Relaxed surfaces of N9Ti10Au3 (P-3m1)

Miller indices refer to the conventional cell with roughly a = 3.0 Å, c = 30.9 Å. A slab's termination, or an adsorbate's site, needn't be the most stable one. Unless it was free, the lattice is the bulk crystal's, which may come from another functional.

A (0001) slab with Au beyond the crystal's formula (Au4N9Ti10), relaxed in r2SCAN:
23
Lattice="2.999 0 0 -1.4995 2.5972 0 0 0 45.571" pbc="T T F"
Au 0 0 7.377
Au 1.499 0.866 9.737
Ti 0 0 11.889
N 0 1.731 12.996
Ti 1.499 0.866 14.223
N 0 0 15.467
Ti 0 1.731 16.701
N 1.499 0.866 17.901
Ti 0 0 19.111
N 0 1.731 20.347
Ti 1.499 0.866 21.577
N 0 0 22.785
Ti 0 1.731 23.994
N 1.499 0.866 25.224
Ti 0 0 26.46
N 0 1.731 27.67
Ti 1.499 0.866 28.87
N 0 0 30.104
Ti 0 1.731 31.348
N 1.499 0.866 32.575
Ti 0 0 33.682
Au 0 1.731 35.834
Au 0 0 38.194

A (0001) slab with Au3 beyond the crystal's formula (Au6N9Ti10), relaxed in r2SCAN:
25
Lattice="2.999 0 0 -1.4995 2.5972 0 0 0 50.3061" pbc="T T F"
Au 0 1.731 7.404
Au 0 0 9.729
Au 1.499 0.866 12.089
Ti 0 0 14.258
N 0 1.731 15.367
Ti 1.499 0.866 16.591
N 0 0 17.835
Ti 0 1.731 19.07
N 1.499 0.866 20.269
Ti 0 0 21.479
N 0 1.731 22.715
Ti 1.499 0.866 23.946
N 0 0 25.153
Ti 0 1.731 26.36
N 1.499 0.866 27.591
Ti 0 0 28.828
N 0 1.731 30.037
Ti 1.499 0.866 31.236
N 0 0 32.472
Ti 0 1.731 33.715
N 1.499 0.866 34.939
Ti 0 0 36.048
Au 0 1.731 38.217
Au 0 0 40.577
Au 1.499 0.866 42.902

A (0001) slab with Au2N9Ti10 beyond the crystal's formula (Au5N18Ti20), relaxed in r2SCAN:
43
Lattice="2.999 0 0 -1.4995 2.5972 0 0 0 71.7069" pbc="T T F"
Au 1.499 0.866 7.352
Ti 0 0 9.51
N 0 1.731 10.626
Ti 1.499 0.866 11.85
N 0 0 13.092
Ti 0 1.731 14.329
N 1.499 0.866 15.528
Ti 0 0 16.738
N 0 1.731 17.972
Ti 1.499 0.866 19.203
N 0 0 20.411
Ti 0 1.731 21.618
N 1.499 0.866 22.849
Ti 0 0 24.085
N 0 1.731 25.294
Ti 1.499 0.866 26.494
N 0 0 27.729
Ti 0 1.731 28.972
N 1.499 0.866 30.197
Ti 0 0 31.308
Au 0 1.731 33.481
Au 0 0 35.853
Au 1.499 0.866 38.226
Ti 0 0 40.399
N 0 1.731 41.51
Ti 1.499 0.866 42.735
N 0 0 43.978
Ti 0 1.731 45.213
N 1.499 0.866 46.412
Ti 0 0 47.622
N 0 1.731 48.858
Ti 1.499 0.866 50.089
N 0 0 51.296
Ti 0 1.731 52.504
N 1.499 0.866 53.735
Ti 0 0 54.969
N 0 1.731 56.179
Ti 1.499 0.866 57.378
N 0 0 58.615
Ti 0 1.731 59.857
N 1.499 0.866 61.081
Ti 0 0 62.196
Au 0 1.731 64.354
